Relaxed structures: Pna21 MgGeN2(010) on P63/mmc MoSe2(0001)

2 cells of MgGeN2(010) on 6 of MoSe2(0001), with [100] along [1-100]; the film is strained by +4.4% and −3.8% in the plane and −0.2% along its normal. The learned potential PET-MAD placed the film on the substrate, for up to three pairs of terminations. DFT then relaxed up to 6 Å on each side of the interface, with the rest of the substrate held and the rest of the film rigid, and the same atoms of each slab alone.

The strained slab of Pna21 MgGeN2(010) alone (24 Ge, 24 Mg and 48 N atoms), relaxed in r2SCAN+rVV10:
96
Lattice="0 5.733 0 -9.9299 0 0 0 0 32" pbc="T T F"
N -7.461 3.361 6.836
N -2.496 3.361 6.836
Mg -9.485 3.333 6.967
Mg -4.521 3.333 6.967
N -5.161 5.288 7.107
N -0.197 5.288 7.107
Ge -6.908 4.959 7.267
Ge -1.943 4.959 7.267
N -7.642 0.328 8.506
N -2.677 0.328 8.506
Mg -7.046 2.279 8.532
Mg -2.081 2.279 8.532
Ge -9.486 0.377 8.615
Ge -4.521 0.377 8.615
N -4.966 2.206 8.705
N -0.001 2.206 8.705
N -4.972 5.074 10.14
N -0.007 5.074 10.14
Ge -9.466 3.239 10.219
Ge -4.501 3.239 10.219
Mg -7.062 5.168 10.304
Mg -2.097 5.168 10.304
N -7.622 3.167 10.351
N -2.657 3.167 10.351
N -5.143 2.467 11.768
N -0.178 2.467 11.768
Mg -9.539 0.474 11.871
Mg -4.574 0.474 11.871
Ge -6.988 2.404 11.903
Ge -2.024 2.404 11.903
N -7.446 0.565 12.002
N -2.482 0.565 12.002
N -7.445 3.431 13.42
N -2.48 3.431 13.42
Ge -6.989 5.271 13.519
Ge -2.024 5.271 13.519
Mg -9.537 3.341 13.551
Mg -4.572 3.341 13.551
N -5.152 5.337 13.651
N -0.187 5.337 13.651
N -7.632 0.313 15.062
N -2.667 0.313 15.062
Ge -9.469 0.378 15.193
Ge -4.504 0.378 15.193
Mg -7.056 2.31 15.16
Mg -2.091 2.31 15.16
N -9.925 2.219 15.292
N -4.96 2.219 15.292
N -9.927 5.085 16.71
N -4.962 5.085 16.71
Ge -9.47 3.245 16.808
Ge -4.505 3.245 16.808
Mg -7.056 5.176 16.842
Mg -2.091 5.176 16.842
N -7.634 3.179 16.94
N -2.669 3.179 16.94
Mg -9.539 0.474 18.45
Mg -4.574 0.474 18.45
N -5.152 2.47 18.351
N -0.187 2.47 18.351
Ge -6.988 2.404 18.483
Ge -2.024 2.404 18.483
N -7.446 0.565 18.582
N -2.482 0.565 18.582
N -7.445 3.431 19.999
N -2.48 3.431 19.999
Mg -9.537 3.341 20.13
Mg -4.572 3.341 20.13
Ge -6.989 5.271 20.098
Ge -2.024 5.271 20.098
N -5.152 5.337 20.23
N -0.187 5.337 20.23
N -7.627 0.302 21.646
N -2.662 0.302 21.646
Mg -7.066 2.302 21.688
Mg -2.101 2.302 21.688
Ge -9.467 0.367 21.774
Ge -4.502 0.367 21.774
N -4.976 2.204 21.866
N -0.011 2.204 21.866
N -9.928 5.07 23.291
N -4.963 5.07 23.291
Ge -9.487 3.24 23.386
Ge -4.522 3.24 23.386
N -7.646 3.192 23.494
N -2.681 3.192 23.494
Mg -7.05 5.141 23.46
Mg -2.085 5.141 23.46
Ge -6.907 2.09 24.72
Ge -1.942 2.09 24.72
N -5.166 2.431 24.903
N -0.201 2.431 24.903
Mg -9.481 0.473 25.023
Mg -4.516 0.473 25.023
N -7.462 0.499 25.159
N -2.498 0.499 25.159

The interface (24 Ge, 24 Mg, 24 Mo, 48 N and 48 Se atoms), relaxed in r2SCAN+rVV10:
168
Lattice="0 5.733 0 -9.9299 0 0 0 0 57.6" pbc="T T F"
Se -8.27 0.955 6.721
Se -4.96 0.955 6.721
Se -1.65 0.955 6.721
Se -9.925 3.822 6.721
Se -6.615 3.822 6.721
Se -3.305 3.822 6.721
Mo -9.927 1.91 8.376
Mo -6.617 1.91 8.376
Mo -3.307 1.91 8.376
Mo -8.272 4.777 8.376
Mo -4.962 4.777 8.376
Mo -1.652 4.777 8.376
Se -8.273 0.954 10.025
Se -4.963 0.954 10.025
Se -1.653 0.954 10.025
Se -9.928 3.821 10.025
Se -6.617 3.821 10.025
Se -3.308 3.821 10.025
Se -6.62 1.911 13.31
Se -3.31 1.911 13.31
Se 0 1.911 13.31
Se -8.275 4.777 13.31
Se -4.965 4.777 13.31
Se -1.655 4.777 13.31
Mo -8.275 0.956 14.969
Mo -4.965 0.956 14.969
Mo -1.655 0.956 14.969
Mo -6.62 3.822 14.969
Mo -3.31 3.822 14.969
Mo 0 3.822 14.969
Se -6.62 1.911 16.628
Se -3.31 1.911 16.628
Se 0 1.911 16.628
Se -8.275 4.777 16.628
Se -4.965 4.777 16.628
Se -1.655 4.777 16.628
Se -8.275 0.956 19.873
Se -4.965 0.956 19.873
Se -1.655 0.956 19.873
Se -6.62 3.822 19.873
Se -3.31 3.822 19.873
Se 0 3.822 19.873
Mo -6.62 1.911 21.532
Mo -3.31 1.911 21.532
Mo 0 1.911 21.532
Mo -8.275 4.777 21.532
Mo -4.965 4.777 21.532
Mo -1.655 4.777 21.532
Se -8.275 0.956 23.191
Se -4.965 0.956 23.191
Se -1.655 0.956 23.191
Se -6.62 3.822 23.191
Se -3.31 3.822 23.191
Se 0 3.822 23.191
Se -6.63 1.915 26.378
Se -3.293 1.923 26.403
Se -0.007 1.939 26.429
Se -8.289 4.8 26.396
Se -4.96 4.786 26.369
Se -1.647 4.814 26.417
Mo -4.971 0.959 28.03
Mo -6.618 3.835 28.023
Mo -3.315 3.845 28.042
Mo -8.269 0.97 28.061
Mo -1.656 0.978 28.093
Mo -9.927 3.858 28.076
Se -6.603 1.929 29.681
Se -3.351 1.938 29.703
Se -9.907 1.951 29.728
Se -8.246 4.792 29.722
Se -4.976 4.783 29.685
Se -1.675 4.791 29.733
N -9.641 0.135 32.576
N -4.705 0.193 32.587
Mg -9.095 2.085 32.672
Mg -4.043 2.088 32.669
N -7.086 2.078 32.897
N -2.036 2.059 32.876
Ge -6.378 0.406 33.01
Ge -1.386 0.357 32.993
N -2.076 4.913 34.237
Ge -6.532 3.108 34.333
Ge -1.557 3.1 34.34
N -7.022 4.929 34.251
Mg -9.066 5.015 34.329
Mg -4.124 5.021 34.319
N -4.688 3.029 34.434
N -9.651 3.036 34.456
N -7.169 2.333 35.892
N -2.211 2.328 35.887
Mg -6.606 0.34 36.011
Mg -1.647 0.334 36.002
Ge -9.014 2.255 36.004
Ge -4.055 2.257 35.996
N -9.487 0.417 36.108
N -4.519 0.418 36.107
N -9.488 3.288 37.517
N -4.523 3.289 37.511
Ge -9.023 5.122 37.623
Ge -4.058 5.122 37.623
Mg -6.606 3.192 37.655
Mg -1.641 3.192 37.655
N -7.186 5.189 37.755
N -2.221 5.189 37.755
N -9.666 0.165 39.166
N -4.701 0.165 39.166
Ge -6.538 0.23 39.297
Ge -1.573 0.23 39.297
Mg -9.09 2.162 39.264
Mg -4.125 2.162 39.264
N -6.994 2.07 39.395
N -2.03 2.07 39.395
N -6.996 4.937 40.814
N -2.031 4.937 40.814
Ge -6.539 3.097 40.912
Ge -1.574 3.097 40.912
Mg -9.09 5.028 40.946
Mg -4.125 5.028 40.946
N -9.668 3.031 41.044
N -4.703 3.031 41.044
N -7.186 2.321 42.454
N -2.221 2.321 42.454
Mg -6.607 0.326 42.554
Mg -1.643 0.326 42.554
Ge -9.023 2.255 42.587
Ge -4.058 2.255 42.587
N -9.48 0.416 42.686
N -4.515 0.416 42.686
N -9.479 3.283 44.103
N -4.514 3.283 44.103
Mg -6.606 3.192 44.234
Mg -1.641 3.192 44.234
Ge -9.023 5.122 44.202
Ge -4.058 5.122 44.202
N -7.186 5.189 44.334
N -2.221 5.189 44.334
N -9.666 0.165 45.745
N -4.701 0.165 45.745
Mg -9.09 2.162 45.843
Mg -4.125 2.162 45.843
Ge -6.538 0.23 45.876
Ge -1.573 0.23 45.876
N -6.994 2.07 45.975
N -2.03 2.07 45.975
N -6.998 4.933 47.389
N -2.033 4.933 47.389
Ge -6.531 3.093 47.489
Ge -1.566 3.093 47.489
Mg -9.092 5.015 47.486
Mg -4.127 5.015 47.486
N -9.654 3.018 47.62
N -4.689 3.018 47.62
N -7.17 2.322 49.044
N -2.205 2.322 49.044
Mg -6.589 0.338 49.171
Mg -1.624 0.338 49.171
Ge -9.006 2.245 49.167
Ge -4.041 2.245 49.167
N -9.506 0.423 49.259
N -4.541 0.423 49.259
Ge -8.829 4.959 50.493
Ge -3.864 4.959 50.493
N -9.51 3.274 50.637
N -4.545 3.274 50.637
Mg -6.551 3.286 50.777
Mg -1.586 3.286 50.777
N -7.163 5.191 50.922
N -2.198 5.191 50.922

The strained slab of Pna21 MgGeN2(010) alone (24 Ge, 24 Mg and 48 N atoms), relaxed in r2SCAN+rVV10:
96
Lattice="0 5.733 0 -9.9299 0 0 0 0 32" pbc="T T F"
N -9.646 0.176 6.818
N -4.681 0.177 6.818
Mg -9.037 2.083 6.967
Mg -4.071 2.083 6.966
N -7.031 2.087 7.12
N -2.065 2.087 7.12
Ge -6.351 0.398 7.242
Ge -1.386 0.397 7.242
N -7.024 4.938 8.491
N -2.06 4.938 8.491
Ge -6.525 3.119 8.582
Ge -1.56 3.119 8.582
Mg -9.072 5.032 8.567
Mg -4.108 5.032 8.567
N -9.649 3.047 8.706
N -4.684 3.047 8.705
N -7.168 2.344 10.137
N -2.203 2.344 10.137
Mg -6.606 0.347 10.255
Mg -1.641 0.347 10.255
Ge -9.013 2.268 10.257
Ge -4.048 2.268 10.257
N -9.481 0.429 10.359
N -4.516 0.429 10.359
N -9.483 3.3 11.769
N -4.518 3.3 11.769
Mg -6.602 3.203 11.907
Mg -1.637 3.203 11.907
Ge -9.019 5.133 11.874
Ge -4.054 5.133 11.874
N -7.182 5.199 12.006
N -2.217 5.199 12.006
N -9.662 0.175 13.418
N -4.697 0.175 13.418
Ge -6.534 0.241 13.549
Ge -1.569 0.241 13.549
Mg -9.086 2.173 13.515
Mg -4.121 2.173 13.515
N -6.99 2.081 13.647
N -2.026 2.081 13.647
N -6.992 4.948 15.065
N -2.027 4.948 15.065
Ge -6.535 3.108 15.164
Ge -1.57 3.108 15.164
Mg -9.086 5.039 15.198
Mg -4.121 5.039 15.198
N -9.664 3.042 15.296
N -4.699 3.042 15.296
N -7.182 2.332 16.706
N -2.217 2.332 16.706
Mg -6.604 0.336 16.805
Mg -1.639 0.336 16.805
Ge -9.018 2.266 16.838
Ge -4.053 2.266 16.838
N -9.476 0.427 16.937
N -4.511 0.427 16.937
N -9.475 3.293 18.354
N -4.51 3.293 18.354
Mg -6.602 3.203 18.486
Mg -1.637 3.203 18.486
Ge -9.019 5.133 18.453
Ge -4.054 5.133 18.453
N -7.182 5.199 18.585
N -2.217 5.199 18.585
N -9.662 0.175 19.997
N -4.697 0.175 19.997
Ge -6.534 0.241 20.128
Ge -1.569 0.241 20.128
Mg -9.086 2.173 20.095
Mg -4.121 2.173 20.095
N -6.99 2.081 20.226
N -2.026 2.081 20.226
N -6.994 4.944 21.641
N -2.029 4.944 21.641
Ge -6.527 3.104 21.74
Ge -1.562 3.104 21.74
Mg -9.088 5.026 21.737
Mg -4.123 5.026 21.737
N -9.65 3.029 21.871
N -4.685 3.029 21.871
N -7.166 2.333 23.295
N -2.201 2.333 23.295
Mg -6.585 0.348 23.423
Mg -1.62 0.348 23.423
Ge -9.002 2.256 23.419
Ge -4.037 2.256 23.419
N -9.502 0.434 23.511
N -4.537 0.434 23.511
Ge -8.825 4.97 24.745
Ge -3.86 4.97 24.745
N -9.506 3.285 24.888
N -4.541 3.285 24.888
Mg -6.547 3.297 25.029
Mg -1.582 3.297 25.029
N -7.159 5.202 25.173
N -2.194 5.202 25.173
